Relaxed point defects in Gd3Ga5O12 (Ia-3d)

Each is one defect in a periodic cell, named by the atoms that it adds and removes. Nearby atoms may have rearranged, and its site needn't be the most stable one. Unless it was free, the lattice is the bulk crystal's, which may come from another functional.

One interstitial Mn atom (Ga20Gd12MnO48, net moment 3 μB), relaxed in r2SCAN with the lattice free:
81
Lattice="-6.2195 -6.217 6.2383 6.2159 -6.2276 -6.2528 6.236 -6.2135 6.2584" pbc="T T T"
O 7.485 -8.687 -3.497
Ga 4.719 -6.258 -3.141
Ga 3.222 -3.231 -3.051
O 3.559 -5.027 -2.421
O 5.929 -6.889 -1.907
Gd 6.201 -9.385 -1.51
O 8.709 -9.731 -1.31
O 3.802 -8.977 -1.341
O 2.483 -2.8 -1.256
O 1.884 -6.551 -0.702
O 0.605 -10.633 -0.428
Gd 2.992 -10.919 -0.169
Ga 3.12 -7.798 -0.068
Ga 6.193 -12.415 0.006
Ga 9.335 -10.88 -0.002
Ga 0.045 -6.247 0.014
Gd 3.123 -4.687 0.007
O 7.066 -8.019 0.144
O 5.527 -10.616 0.314
O 0.657 -4.377 0.345
O 1.796 -12.856 0.598
O 4.392 -6.596 0.592
O 8.079 -12.073 0.661
O 2.26 -9.003 1.011
Gd 0.025 -9.359 1.493
Ga 0.013 -3.116 1.552
O -0.336 -11.782 1.833
Ga 7.132 -8.653 1.813
O 5.955 -13.172 1.868
O 0.37 -6.889 1.864
Mn 4.639 -9.963 2.025
O 3.519 -11.511 2.094
O 9.716 -13.677 2.446
O 2.771 -4.982 2.414
O 5.501 -8.36 2.591
O -1.241 -3.789 2.74
O 7.64 -10.081 2.828
Gd 1.589 -12.505 3.02
Ga 4.744 -12.504 3.097
Gd 7.814 -12.449 3.135
Gd -1.536 -6.236 3.119
Ga 1.55 -6.181 3.111
Gd 4.687 -6.193 3.116
Ga -3.078 -3.091 3.097
Ga 3.116 -3.138 3.094
Ga 2.918 -9.234 3.404
O -1.265 -8.641 3.432
O 7.503 -14.897 3.491
O 1.19 -9.994 3.489
O -3.435 -4.993 3.719
O 3.503 -13.718 3.764
O 2.745 -7.386 3.866
O 0.325 -5.555 4.34
O 5.878 -11.862 4.435
O 6.576 -6.826 4.408
Ga 6.235 -15.559 4.657
Gd 6.17 -9.413 4.672
Ga -0.047 -9.292 4.687
O 3.779 -9.637 5.168
O 1.92 -12.023 5.523
O -1.876 -6.619 5.516
O 4.364 -5.864 5.601
O 5.592 -14.311 5.874
O -0.663 -10.559 5.879
O 0.658 -8.06 5.868
Gd 3.228 -13.97 6.063
Ga 0.035 -12.393 6.153
Ga -3.118 -7.791 6.234
Ga 6.206 -6.248 6.238
Gd 3.135 -7.731 6.327
Ga 3.117 -10.889 6.355
O 5.562 -8.094 6.606
O 4.36 -12.128 6.983
O 3.754 -15.861 7.478
O -2.435 -8.969 7.5
O 2.425 -9.671 7.562
Gd 0.022 -9.311 7.797
O 0.36 -11.763 8.067
O 2.463 -13.794 8.643
Ga 1.511 -12.351 9.394
O -1.225 -9.995 9.697
